Relaxed surfaces of NbV3C2 (Imma)

Miller indices refer to the conventional cell with roughly a = 6.1 Å, b = 6.7 Å, c = 7.1 Å. A slab's termination, or an adsorbate's site, needn't be the most stable one. Unless it was free, the lattice is the bulk crystal's, which may come from another functional.

A (110) slab with O added as an adsorbate (16 C, 8 Nb, 1 O and 24 V atoms), relaxed in r2SCAN with the first 25 atoms held:
49
Lattice="7.033 0 0 0 9.0178 0 0 0 23.7552" pbc="T T F"
C 4.457 7.233 6.655
C 5.364 1.67 7.027
C 1.725 6.027 7.093
V 5.65 3.627 7.184
V 3.711 5.582 7.157
Nb 6.629 6.379 7.306
V 2.566 7.9 7.318
Nb 3.272 1.96 7.429
V 1.399 4.124 7.536
V 5.07 8.808 7.524
V 0.237 1.746 7.636
C 1.804 0.602 8.221
C 5.293 5.152 8.381
V 5.275 1.649 9.285
V 1.758 6.158 9.285
C 1.619 4.148 9.506
Nb 3.777 4.148 9.506
V 6.661 4.148 9.506
Nb 0.26 8.657 9.506
V 3.145 8.657 9.506
C 5.136 8.657 9.506
V 1.758 2.137 9.727
V 5.275 6.646 9.727
C 5.275 3.13 10.628
C 1.758 7.639 10.628
V 1.919 4.104 11.581
V 0.401 6.483 11.607
V 5.467 8.654 11.575
V 3.866 2.024 11.686
C 1.855 2.058 11.728
C 5.451 6.643 11.724
Nb 3.276 6.726 11.81
Nb 6.707 2.215 11.9
V 1.514 0.044 11.978
V 5.142 4.611 12.028
C 1.746 5.643 12.855
C 5.14 1.208 13.025
V 1.873 2.001 13.704
V 5.629 6.739 13.721
V 4.38 2.967 13.897
Nb 0.367 4.433 13.91
V 1.197 7.218 13.876
Nb 3.681 8.856 13.871
C 1.53 0.133 14.146
V 6.537 0.299 14.064
V 3.288 5.286 14.134
C 5.263 4.837 14.165
C 2.514 3.607 14.508
O 5.313 8.196 14.937

A (110) slab (16 C, 8 Nb and 24 V atoms), relaxed in r2SCAN with the first 25 atoms held:
48
Lattice="7.033 0 0 0 9.0178 0 0 0 23.7552" pbc="T T F"
C 4.457 7.233 6.655
C 5.364 1.67 7.027
C 1.725 6.027 7.093
V 5.65 3.627 7.184
V 3.711 5.582 7.157
Nb 6.629 6.379 7.306
V 2.566 7.9 7.318
Nb 3.272 1.96 7.429
V 1.399 4.124 7.536
V 5.07 8.808 7.524
V 0.237 1.746 7.636
C 1.804 0.602 8.221
C 5.293 5.152 8.381
V 5.275 1.649 9.285
V 1.758 6.158 9.285
C 1.619 4.148 9.506
Nb 3.777 4.148 9.506
V 6.661 4.148 9.506
Nb 0.26 8.657 9.506
V 3.145 8.657 9.506
C 5.136 8.657 9.506
V 1.758 2.137 9.727
V 5.275 6.646 9.727
C 5.275 3.13 10.628
C 1.758 7.639 10.628
V 1.597 4.16 11.518
V 5.072 8.674 11.516
C 1.868 2.149 11.741
Nb 6.766 2.056 11.672
C 5.409 6.658 11.738
Nb 3.258 6.578 11.752
V 0.387 6.708 11.811
V 3.867 2.265 11.911
V 1.951 0.123 11.954
V 5.451 4.623 11.979
C 5.328 1.083 12.88
C 1.831 5.547 12.939
V 6.793 8.902 13.516
V 3.402 4.321 13.634
V 5.467 6.603 13.736
V 1.612 2.088 13.752
Nb 3.717 0.182 13.96
Nb 0.313 4.544 13.964
V 1.592 7.17 14.006
C 1.596 0.139 14.139
V 5.4 2.645 14.08
C 3.455 2.403 14.189
C 5.248 4.672 14.167

A (211) slab with CO added as an adsorbate (33 C, 16 Nb, 1 O and 48 V atoms), relaxed in r2SCAN with the first 48 atoms held:
98
Lattice="-5.2935 9.6897 0 -11.4361 0 0 0 0 24.041" pbc="T T F"
Nb -8.724 3.91 6.375
Nb -3.006 3.91 6.375
V -11.148 8.22 6.426
V -5.43 8.22 6.426
V -11.597 3.11 6.618
V -5.879 3.11 6.618
C -15.142 7.211 6.726
C -9.424 7.211 6.726
V -14.229 8.931 6.701
V -8.511 8.931 6.701
C -6.95 0.088 6.804
C -1.232 0.088 6.804
C -9.752 2.143 6.8
C -4.034 2.143 6.8
C -12.533 4.817 6.797
C -6.815 4.817 6.797
V -7.949 1.558 7.617
V -2.231 1.558 7.617
Nb -10.731 5.716 7.598
Nb -5.013 5.716 7.598
V -10.903 0.769 7.677
V -5.185 0.769 7.677
V -13.586 6.262 7.654
V -7.868 6.262 7.654
V -9.705 3.275 8.718
V -3.987 3.275 8.718
V -12.528 3.77 8.708
V -6.81 3.77 8.708
V -15.211 8.12 8.718
V -9.493 8.12 8.718
Nb -12.384 8.537 8.749
Nb -6.666 8.537 8.749
C -8.034 2.379 9.436
C -2.316 2.379 9.436
C -10.873 4.704 9.486
C -5.154 4.704 9.486
C -13.711 7.029 9.537
C -7.993 7.029 9.537
C -16.378 9.549 9.486
C -10.66 9.549 9.486
Nb -9.361 0.871 10.223
Nb -3.643 0.871 10.223
V -6.534 1.288 10.255
V -0.816 1.288 10.255
V -9.217 5.638 10.264
V -3.499 5.638 10.264
V -12.04 6.133 10.255
V -6.322 6.133 10.255
V -2.332 3.264 11.218
V -8.135 3.153 11.3
Nb -5.29 3.631 11.312
Nb -11.02 3.658 11.324
V -13.626 8.034 11.268
V -7.923 8.015 11.291
V -5.006 8.536 11.269
V -10.722 8.574 11.265
C -9.286 4.637 12.022
C -3.536 4.659 11.996
C -6.238 7.14 12.001
C -11.943 7.156 11.96
C -9.077 9.499 12.049
C -12.302 2.11 12.072
C -6.601 2.127 12.114
C -14.789 9.429 12.071
V -7.818 0.707 12.808
V -2.108 0.749 12.81
V -10.638 1.158 12.842
Nb -7.535 5.587 12.781
Nb -13.246 5.671 12.847
V -10.386 6.141 12.767
V -4.685 6.086 12.788
V -4.959 1.221 12.906
V -3.585 3.554 13.674
V -9.533 3.736 13.843
V -12.007 7.996 13.793
V -12.342 2.913 13.919
V -6.4 7.858 13.894
Nb -9.181 8.496 13.934
V -6.635 3.017 13.981
Nb -14.848 8.331 13.953
C -10.578 2.278 14.727
C -13.382 4.402 14.668
C -7.846 4.385 14.723
C -13.116 9.345 14.725
C -7.375 9.355 14.738
V -11.427 5.321 14.8
C -10.519 7.04 14.785
C -4.858 6.952 14.789
V -8.734 1.367 14.885
C -4.808 2.343 14.914
V -2.934 1.364 14.956
Nb -11.586 0.506 15.142
V -6.139 5.441 15.148
V -8.766 6.047 15.096
Nb -5.92 0.53 15.161
C -4.98 3.76 15.178
V -3.522 5.464 15.235
O -4.801 4.484 16.362

A (211) slab with CO added as an adsorbate (33 C, 16 Nb, 1 O and 48 V atoms), relaxed in r2SCAN with the first 48 atoms held:
98
Lattice="-5.2935 9.6897 0 -11.4361 0 0 0 0 24.041" pbc="T T F"
Nb -8.724 3.91 6.375
Nb -3.006 3.91 6.375
V -11.148 8.22 6.426
V -5.43 8.22 6.426
V -11.597 3.11 6.618
V -5.879 3.11 6.618
C -15.142 7.211 6.726
C -9.424 7.211 6.726
V -14.229 8.931 6.701
V -8.511 8.931 6.701
C -6.95 0.088 6.804
C -1.232 0.088 6.804
C -9.752 2.143 6.8
C -4.034 2.143 6.8
C -12.533 4.817 6.797
C -6.815 4.817 6.797
V -7.949 1.558 7.617
V -2.231 1.558 7.617
Nb -10.731 5.716 7.598
Nb -5.013 5.716 7.598
V -10.903 0.769 7.677
V -5.185 0.769 7.677
V -13.586 6.262 7.654
V -7.868 6.262 7.654
V -9.705 3.275 8.718
V -3.987 3.275 8.718
V -12.528 3.77 8.708
V -6.81 3.77 8.708
V -15.211 8.12 8.718
V -9.493 8.12 8.718
Nb -12.384 8.537 8.749
Nb -6.666 8.537 8.749
C -8.034 2.379 9.436
C -2.316 2.379 9.436
C -10.873 4.704 9.486
C -5.154 4.704 9.486
C -13.711 7.029 9.537
C -7.993 7.029 9.537
C -16.378 9.549 9.486
C -10.66 9.549 9.486
Nb -9.361 0.871 10.223
Nb -3.643 0.871 10.223
V -6.534 1.288 10.255
V -0.816 1.288 10.255
V -9.217 5.638 10.264
V -3.499 5.638 10.264
V -12.04 6.133 10.255
V -6.322 6.133 10.255
V -8.127 3.178 11.288
V -2.42 3.168 11.292
Nb -11.014 3.645 11.319
Nb -5.325 3.677 11.341
V -13.647 7.999 11.288
V -7.95 7.994 11.293
V -10.745 8.573 11.275
V -5.02 8.571 11.272
C -9.273 4.625 12.046
C -3.559 4.646 12.025
C -11.95 7.154 11.995
C -6.247 7.16 11.983
C -14.779 9.46 12.038
C -12.315 2.109 12.078
C -6.597 2.102 12.077
C -9.073 9.46 12.053
V -4.654 6.165 12.74
V -7.778 0.663 12.776
V -2.072 0.683 12.788
V -10.627 1.198 12.827
V -4.9 1.216 12.832
Nb -13.23 5.599 12.795
Nb -7.501 5.599 12.805
V -10.361 6.155 12.752
V -3.766 3.764 13.843
V -12.383 2.939 13.903
V -6.706 2.913 13.912
V -9.507 3.778 13.891
V -12.104 7.862 13.898
V -6.328 7.93 13.858
Nb -14.912 8.476 13.941
Nb -9.158 8.465 13.954
C -10.577 2.308 14.683
C -4.876 2.353 14.722
C -13.425 4.387 14.723
C -7.66 4.411 14.699
C -10.515 7.006 14.716
C -13.093 9.369 14.724
C -7.367 9.384 14.729
V -5.672 5.25 14.792
C -4.774 6.972 14.787
V -8.722 1.391 14.864
V -3.01 1.407 14.882
V -11.523 5.299 15.022
Nb -5.888 0.57 15.14
V -14.465 5.992 15.09
Nb -11.615 0.584 15.17
V -8.907 5.887 15.236
C -10.051 4.966 16.434
O -11.09 4.643 16.987

A (110) slab with CO added as an adsorbate (17 C, 8 Nb, 1 O and 24 V atoms), relaxed in r2SCAN with the first 25 atoms held:
50
Lattice="7.033 0 0 0 9.0178 0 0 0 23.7552" pbc="T T F"
C 4.457 7.233 6.655
C 5.364 1.67 7.027
C 1.725 6.027 7.093
V 5.65 3.627 7.184
V 3.711 5.582 7.157
Nb 6.629 6.379 7.306
V 2.566 7.9 7.318
Nb 3.272 1.96 7.429
V 1.399 4.124 7.536
V 5.07 8.808 7.524
V 0.237 1.746 7.636
C 1.804 0.602 8.221
C 5.293 5.152 8.381
V 5.275 1.649 9.285
V 1.758 6.158 9.285
C 1.619 4.148 9.506
Nb 3.777 4.148 9.506
V 6.661 4.148 9.506
Nb 0.26 8.657 9.506
V 3.145 8.657 9.506
C 5.136 8.657 9.506
V 1.758 2.137 9.727
V 5.275 6.646 9.727
C 5.275 3.13 10.628
C 1.758 7.639 10.628
V 1.856 4.144 11.534
V 5.358 8.654 11.553
C 1.904 2.113 11.713
V 3.905 2.061 11.712
V 0.374 6.615 11.745
C 5.412 6.631 11.742
Nb 6.758 2.224 11.846
Nb 3.252 6.69 11.842
V 1.641 0.099 11.942
V 5.162 4.601 12.008
C 1.703 5.613 12.903
C 5.274 1.177 13.012
V 6.763 0.013 13.627
V 1.914 1.987 13.694
V 5.549 6.616 13.773
Nb 3.71 8.965 13.799
V 4.465 2.798 13.947
Nb 0.345 4.35 13.915
C 5.286 4.663 14.142
V 3.304 5.051 14.118
V 1.505 7.165 14.134
C 1.614 0.122 14.177
C 3.7 7.045 14.571
C 2.552 3.436 14.678
O 2.859 6.4 15.441

A (110) slab with CO added as an adsorbate (17 C, 8 Nb, 1 O and 24 V atoms), relaxed in r2SCAN with the first 25 atoms held:
50
Lattice="7.033 0 0 0 9.0178 0 0 0 23.7552" pbc="T T F"
C 4.457 7.233 6.655
C 5.364 1.67 7.027
C 1.725 6.027 7.093
V 5.65 3.627 7.184
V 3.711 5.582 7.157
Nb 6.629 6.379 7.306
V 2.566 7.9 7.318
Nb 3.272 1.96 7.429
V 1.399 4.124 7.536
V 5.07 8.808 7.524
V 0.237 1.746 7.636
C 1.804 0.602 8.221
C 5.293 5.152 8.381
V 5.275 1.649 9.285
V 1.758 6.158 9.285
C 1.619 4.148 9.506
Nb 3.777 4.148 9.506
V 6.661 4.148 9.506
Nb 0.26 8.657 9.506
V 3.145 8.657 9.506
C 5.136 8.657 9.506
V 1.758 2.137 9.727
V 5.275 6.646 9.727
C 5.275 3.13 10.628
C 1.758 7.639 10.628
V 1.589 4.136 11.539
V 5.349 8.639 11.54
C 1.847 2.131 11.747
Nb 6.75 2.09 11.678
V 0.424 6.57 11.73
C 5.453 6.648 11.747
Nb 3.274 6.647 11.797
V 3.834 2.223 11.867
V 1.716 0.097 11.958
V 5.377 4.633 11.972
C 5.286 1.1 12.852
C 1.839 5.552 12.979
V 3.445 4.386 13.547
V 5.612 6.733 13.721
V 1.659 2.08 13.792
Nb 3.698 0.157 13.857
V 1.234 7.201 13.89
C 1.605 0.119 14.097
V 6.711 0.38 14.062
C 3.464 2.435 14.137
V 5.342 2.705 14.05
Nb 0.352 4.492 14.118
C 5.311 4.77 14.092
C 6.978 2.315 14.995
O 0.968 2.971 15.54

A (110) slab with CO added as an adsorbate (17 C, 8 Nb, 1 O and 24 V atoms), relaxed in r2SCAN with the first 25 atoms held:
50
Lattice="7.033 0 0 0 9.0178 0 0 0 23.7552" pbc="T T F"
C 4.457 7.233 6.655
C 5.364 1.67 7.027
C 1.725 6.027 7.093
V 5.65 3.627 7.184
V 3.711 5.582 7.157
Nb 6.629 6.379 7.306
V 2.566 7.9 7.318
Nb 3.272 1.96 7.429
V 1.399 4.124 7.536
V 5.07 8.808 7.524
V 0.237 1.746 7.636
C 1.804 0.602 8.221
C 5.293 5.152 8.381
V 5.275 1.649 9.285
V 1.758 6.158 9.285
C 1.619 4.148 9.506
Nb 3.777 4.148 9.506
V 6.661 4.148 9.506
Nb 0.26 8.657 9.506
V 3.145 8.657 9.506
C 5.136 8.657 9.506
V 1.758 2.137 9.727
V 5.275 6.646 9.727
C 5.275 3.13 10.628
C 1.758 7.639 10.628
V 1.932 4.129 11.601
V 0.408 6.475 11.614
V 5.471 8.657 11.578
V 3.899 2.016 11.691
C 1.887 2.073 11.707
C 5.447 6.629 11.682
Nb 3.264 6.741 11.826
Nb 6.737 2.23 11.907
V 1.529 0.072 11.959
V 5.12 4.599 12.01
C 1.73 5.704 12.909
C 5.187 1.204 13.035
V 5.634 6.663 13.637
V 1.935 2.021 13.673
V 4.399 2.967 13.891
Nb 0.39 4.408 13.906
Nb 3.81 8.807 13.909
V 6.751 0.346 13.957
C 1.747 0.144 14.075
C 5.257 4.804 14.133
V 1.271 7.254 14.122
V 3.283 5.311 14.152
C 2.541 3.616 14.517
C 6.718 7.606 15.065
O 5.475 8.119 15.17
